Relaxed structures: P-3m1 Sb2Te(0001) on C2/m TaSb2(20-1)

7 cells of Sb2Te(0001) on 4 of TaSb2(20-1), with [1-100] along [010]; the film is strained by −1.8% and −4.2% in the plane and +4.8% along its normal. The learned potential PET-MAD placed the film on the substrate, for up to three pairs of terminations. DFT then relaxed up to 6 Å on each side of the interface, with the rest of the substrate held and the rest of the film rigid, and the same atoms of each slab alone.

The interface (90 Sb, 24 Ta and 21 Te atoms), relaxed in r2SCAN+rVV10:
135
Lattice="7.3437 0 0 -3.6719 14.4683 0 0 0 44.8" pbc="T T F"
Sb -0.006 6.506 6.631
Sb 3.666 6.506 6.631
Sb -1.842 13.741 6.631
Sb 1.83 13.741 6.631
Sb -0.004 2.455 6.88
Sb 3.667 2.455 6.88
Sb -1.84 9.689 6.88
Sb 1.831 9.689 6.88
Ta 1.83 4.561 7.746
Ta 5.502 4.561 7.746
Ta -0.006 11.795 7.746
Ta 3.666 11.795 7.746
Ta -0.004 0.157 8.809
Ta 3.668 0.157 8.809
Ta -1.839 7.391 8.809
Ta 1.832 7.391 8.809
Sb 1.83 2.238 9.355
Sb 5.502 2.238 9.355
Sb -0.006 9.472 9.355
Sb 3.666 9.472 9.355
Sb -0.003 5.35 9.78
Sb 3.669 5.35 9.78
Sb -1.839 12.584 9.78
Sb 1.833 12.584 9.78
Sb 1.836 7.207 11.722
Sb 5.508 7.207 11.722
Sb 0 14.442 11.722
Sb 3.672 14.442 11.722
Sb 1.836 3.079 12.044
Sb 5.508 3.079 12.044
Sb 0 10.313 12.044
Sb 3.672 10.313 12.044
Ta 0 5.157 12.682
Ta 3.672 5.157 12.682
Ta -1.836 12.391 12.682
Ta 1.836 12.391 12.682
Ta 1.836 0.802 13.828
Ta 5.508 0.802 13.828
Ta 0 8.036 13.828
Ta 3.672 8.036 13.828
Sb 0 2.88 14.466
Sb 3.672 2.88 14.466
Sb -1.836 10.114 14.466
Sb 1.836 10.114 14.466
Sb 1.836 5.986 14.788
Sb 5.508 5.986 14.788
Sb 0 13.22 14.788
Sb 3.672 13.22 14.788
Sb 0.015 7.849 16.746
Sb 3.682 7.834 16.737
Sb 1.812 0.621 16.775
Sb 5.524 0.617 16.776
Sb 0.001 3.692 17.209
Sb 3.704 3.721 17.171
Sb -1.827 10.964 17.171
Sb 1.83 10.971 17.164
Ta 1.848 5.802 17.745
Ta 5.537 5.798 17.735
Ta -0.003 13.052 17.723
Ta 3.659 13.041 17.779
Ta 3.691 1.424 18.808
Ta -1.848 8.652 18.788
Ta 1.859 8.66 18.781
Ta -0.02 1.428 18.925
Sb 1.816 3.484 19.666
Sb 0.042 10.704 19.687
Sb 3.705 10.679 19.653
Sb 5.462 3.489 19.772
Sb 3.724 6.668 19.791
Sb 0.033 6.753 19.779
Sb -1.815 13.914 19.784
Sb 1.783 13.883 19.855
Sb -0.303 1.447 22.203
Sb 3.287 3.627 22.415
Sb -0.354 13.669 22.51
Sb -0.474 5.537 22.623
Sb 3.224 11.784 22.606
Sb 3.159 7.697 22.741
Sb -0.468 9.619 22.681
Sb 4.612 1.44 23.807
Sb 0.856 3.395 24.019
Sb -2.827 13.938 24.02
Sb 4.431 5.605 24.236
Sb 0.737 7.549 24.295
Sb 4.458 9.779 24.268
Sb 0.814 11.677 24.253
Sb 2.019 1.422 26.558
Sb 5.692 3.486 26.562
Sb 2.015 5.551 26.562
Sb -1.664 7.613 26.567
Sb 2.016 9.696 26.573
Sb -1.656 11.758 26.559
Sb 2.017 13.823 26.564
Sb 6.927 1.423 28.147
Sb 3.255 3.49 28.147
Sb -0.417 5.557 28.147
Sb 3.255 7.624 28.147
Sb -0.417 9.691 28.147
Sb 3.255 11.758 28.147
Sb -0.417 13.824 28.147
Te 4.447 1.423 30.887
Te 0.775 3.49 30.887
Te 4.447 5.557 30.887
Te 0.775 7.624 30.887
Te 4.447 9.691 30.887
Te 0.775 11.758 30.887
Te -2.897 13.825 30.887
Sb 2.012 1.423 32.638
Sb 5.684 3.49 32.638
Sb 2.012 5.557 32.638
Sb -1.66 7.624 32.638
Sb 2.012 9.691 32.638
Sb -1.66 11.757 32.638
Sb 2.012 13.824 32.638
Te 6.937 1.423 34.628
Te 3.265 3.49 34.628
Te -0.406 5.557 34.628
Te 3.265 7.624 34.628
Te -0.406 9.691 34.628
Te 3.265 11.758 34.628
Te -0.406 13.825 34.628
Sb 4.521 1.429 36.651
Sb 0.849 3.495 36.651
Sb 4.521 5.562 36.651
Sb 0.849 7.629 36.651
Sb 4.521 9.696 36.651
Sb 0.849 11.763 36.651
Sb -2.823 13.83 36.651
Te 2.086 1.423 38.386
Te 5.758 3.49 38.386
Te 2.086 5.557 38.386
Te -1.586 7.624 38.386
Te 2.086 9.69 38.386
Te -1.586 11.757 38.386
Te 2.086 13.824 38.386

The strained slab of P-3m1 Sb2Te(0001) alone (42 Sb and 21 Te atoms), relaxed in r2SCAN+rVV10:
63
Lattice="7.3437 0 0 -3.6719 14.4683 0 0 0 28.8" pbc="T T F"
Sb 6.924 1.404 6.522
Sb 3.252 3.47 6.523
Sb -0.419 5.538 6.524
Sb 3.252 7.606 6.525
Sb -0.42 9.674 6.524
Sb 3.252 11.742 6.523
Sb -0.419 13.808 6.522
Sb 4.483 1.405 8.087
Sb 0.81 3.47 8.087
Sb 4.482 5.538 8.087
Sb 0.809 7.606 8.087
Sb 4.481 9.674 8.087
Sb 0.81 11.741 8.086
Sb -2.86 13.807 8.086
Sb 2.084 1.406 10.483
Sb 5.756 3.473 10.483
Sb 2.084 5.54 10.482
Sb -1.588 7.607 10.482
Sb 2.084 9.674 10.482
Sb -1.588 11.741 10.482
Sb 2.085 13.808 10.482
Sb -0.356 1.406 12.048
Sb 3.315 3.473 12.048
Sb -0.356 5.54 12.048
Sb 3.316 7.607 12.048
Sb -0.356 9.674 12.048
Sb 3.315 11.741 12.048
Sb -0.356 13.807 12.048
Te 4.508 1.406 14.788
Te 0.836 3.473 14.788
Te 4.508 5.54 14.788
Te 0.836 7.607 14.788
Te 4.508 9.674 14.788
Te 0.836 11.741 14.788
Te -2.836 13.808 14.788
Sb 2.073 1.406 16.539
Sb 5.745 3.473 16.539
Sb 2.073 5.54 16.539
Sb -1.599 7.607 16.539
Sb 2.073 9.674 16.539
Sb -1.599 11.74 16.539
Sb 2.073 13.807 16.539
Te -0.346 1.407 18.529
Te 3.326 3.473 18.529
Te -0.346 5.54 18.529
Te 3.326 7.607 18.529
Te -0.346 9.674 18.529
Te 3.326 11.741 18.529
Te -0.346 13.808 18.529
Sb 4.582 1.412 20.553
Sb 0.91 3.478 20.553
Sb 4.582 5.545 20.553
Sb 0.91 7.612 20.553
Sb 4.582 9.679 20.553
Sb 0.91 11.746 20.553
Sb -2.762 13.813 20.553
Te 2.147 1.406 22.287
Te 5.819 3.473 22.287
Te 2.147 5.54 22.287
Te -1.525 7.607 22.287
Te 2.147 9.673 22.287
Te -1.525 11.74 22.287
Te 2.147 13.807 22.287

The interface (90 Sb, 24 Ta and 21 Te atoms), relaxed in r2SCAN+rVV10:
135
Lattice="7.3437 0 0 -3.6719 14.4683 0 0 0 46.08" pbc="T T F"
Sb -0.006 6.506 7.068
Sb 3.666 6.506 7.068
Sb -1.842 13.741 7.068
Sb 1.83 13.741 7.068
Sb -0.004 2.455 7.317
Sb 3.667 2.455 7.317
Sb -1.84 9.689 7.317
Sb 1.831 9.689 7.317
Ta 1.83 4.561 8.184
Ta 5.502 4.561 8.184
Ta -0.006 11.795 8.184
Ta 3.666 11.795 8.184
Ta -0.004 0.157 9.247
Ta 3.668 0.157 9.247
Ta -1.839 7.391 9.247
Ta 1.832 7.391 9.247
Sb 1.83 2.238 9.793
Sb 5.502 2.238 9.793
Sb -0.006 9.472 9.793
Sb 3.666 9.472 9.793
Sb -0.003 5.35 10.218
Sb 3.669 5.35 10.218
Sb -1.839 12.584 10.218
Sb 1.833 12.584 10.218
Sb 1.836 7.207 12.16
Sb 5.508 7.207 12.16
Sb 0 14.442 12.16
Sb 3.672 14.442 12.16
Sb 1.836 3.079 12.482
Sb 5.508 3.079 12.482
Sb 0 10.313 12.482
Sb 3.672 10.313 12.482
Ta 0 5.157 13.12
Ta 3.672 5.157 13.12
Ta -1.836 12.391 13.12
Ta 1.836 12.391 13.12
Ta 1.836 0.802 14.266
Ta 5.508 0.802 14.266
Ta 0 8.036 14.266
Ta 3.672 8.036 14.266
Sb 0 2.88 14.904
Sb 3.672 2.88 14.904
Sb -1.836 10.114 14.904
Sb 1.836 10.114 14.904
Sb 1.836 5.986 15.226
Sb 5.508 5.986 15.226
Sb 0 13.22 15.226
Sb 3.672 13.22 15.226
Sb 1.816 0.616 17.185
Sb 5.496 0.602 17.176
Sb 0 7.847 17.193
Sb 3.677 7.849 17.193
Sb 0.001 3.725 17.637
Sb 3.674 3.729 17.639
Sb -1.836 10.943 17.647
Sb 1.816 10.954 17.641
Ta 1.835 5.827 18.181
Ta 5.513 5.819 18.191
Ta -0.026 13.049 18.167
Ta 3.659 13.046 18.182
Ta -0.029 1.404 19.231
Ta 3.682 1.397 19.232
Ta 1.832 8.64 19.25
Ta -1.828 8.63 19.259
Sb 1.79 3.471 20.127
Sb 5.471 3.454 20.142
Sb 3.696 10.702 20.134
Sb 0.013 10.709 20.177
Sb 1.792 13.876 20.248
Sb -1.861 13.966 20.239
Sb 0.021 6.673 20.288
Sb 3.688 6.685 20.258
Te 2.391 2.597 23.345
Te 6.037 4.72 23.294
Te 2.292 6.709 23.343
Te -1.313 8.814 23.33
Te 2.341 10.897 23.311
Te -1.247 12.889 23.325
Te 6.093 0.6 23.373
Sb 3.59 8.817 25.037
Sb 3.624 0.526 25.097
Sb -0.064 2.645 25.096
Sb 3.606 4.675 25.057
Sb -0.109 6.747 25.095
Sb -0.061 10.859 25.118
Sb 3.631 12.941 25.06
Te 1.179 0.56 27.098
Te 4.854 2.608 27.123
Te -2.509 10.872 27.116
Te 1.198 12.931 27.121
Te 1.188 4.705 27.165
Te 4.825 6.751 27.152
Te 1.192 8.807 27.173
Sb 6.1 0.547 29.129
Sb 2.429 2.614 29.129
Sb 6.1 4.681 29.129
Sb 2.428 6.747 29.129
Sb -1.243 8.814 29.129
Sb 2.428 10.881 29.129
Sb -1.243 12.948 29.129
Te 3.663 0.547 30.882
Te -0.009 2.614 30.882
Te 3.663 4.681 30.882
Te -0.009 6.747 30.882
Te 3.663 8.814 30.882
Te -0.009 10.881 30.882
Te 3.663 12.948 30.882
Sb 1.18 0.553 33.616
Sb 4.852 2.62 33.616
Sb 1.18 4.687 33.616
Sb 4.851 6.753 33.616
Sb 1.18 8.82 33.616
Sb -2.492 10.887 33.616
Sb 1.18 12.954 33.616
Sb 6.097 0.551 35.189
Sb 2.425 2.618 35.189
Sb 6.097 4.685 35.189
Sb 2.425 6.752 35.189
Sb -1.247 8.819 35.189
Sb 2.425 10.886 35.189
Sb -1.247 12.953 35.189
Sb 3.687 0.552 37.576
Sb 0.015 2.619 37.576
Sb 3.687 4.686 37.576
Sb 0.015 6.753 37.576
Sb 3.687 8.82 37.576
Sb 0.015 10.887 37.576
Sb 3.687 12.954 37.576
Sb 1.259 0.551 39.149
Sb 4.931 2.618 39.149
Sb 1.259 4.685 39.149
Sb 4.931 6.752 39.149
Sb 1.259 8.819 39.149
Sb -2.413 10.885 39.149
Sb 1.259 12.952 39.149

The strained slab of P-3m1 Sb2Te(0001) alone (42 Sb and 21 Te atoms), relaxed in r2SCAN+rVV10:
63
Lattice="7.3437 0 0 -3.6719 14.4683 0 0 0 28.8" pbc="T T F"
Te 6.031 0.538 6.507
Te 2.359 2.605 6.507
Te 6.031 4.672 6.507
Te 2.359 6.739 6.507
Te -1.313 8.806 6.507
Te 2.359 10.873 6.507
Te -1.313 12.939 6.507
Sb 3.595 0.536 8.231
Sb -0.077 2.603 8.231
Sb 3.595 4.67 8.231
Sb -0.077 6.737 8.231
Sb 3.595 8.804 8.231
Sb -0.077 10.87 8.231
Sb 3.595 12.937 8.231
Te 1.171 0.539 10.254
Te 4.843 2.606 10.254
Te 1.171 4.673 10.254
Te 4.843 6.74 10.254
Te 1.171 8.807 10.254
Te -2.501 10.874 10.254
Te 1.171 12.941 10.254
Sb 6.098 0.538 12.265
Sb 2.426 2.604 12.265
Sb 6.098 4.671 12.265
Sb 2.426 6.738 12.265
Sb -1.245 8.805 12.265
Sb 2.426 10.872 12.265
Sb -1.245 12.939 12.265
Te 3.661 0.537 14.017
Te -0.011 2.604 14.017
Te 3.661 4.671 14.017
Te -0.011 6.738 14.017
Te 3.661 8.805 14.017
Te -0.011 10.872 14.017
Te 3.661 12.939 14.017
Sb 1.177 0.544 16.751
Sb 4.849 2.611 16.751
Sb 1.178 4.677 16.751
Sb 4.849 6.744 16.751
Sb 1.177 8.811 16.751
Sb -2.494 10.878 16.751
Sb 1.177 12.945 16.751
Sb 6.095 0.542 18.325
Sb 2.423 2.609 18.325
Sb 6.095 4.676 18.325
Sb 2.423 6.743 18.325
Sb -1.249 8.81 18.325
Sb 2.423 10.877 18.325
Sb -1.249 12.944 18.325
Sb 3.685 0.543 20.711
Sb 0.013 2.61 20.711
Sb 3.685 4.677 20.711
Sb 0.013 6.744 20.711
Sb 3.685 8.811 20.711
Sb 0.013 10.877 20.711
Sb 3.685 12.944 20.711
Sb 1.257 0.542 22.285
Sb 4.929 2.609 22.285
Sb 1.257 4.676 22.285
Sb 4.929 6.742 22.285
Sb 1.257 8.809 22.285
Sb -2.415 10.876 22.285
Sb 1.257 12.943 22.285
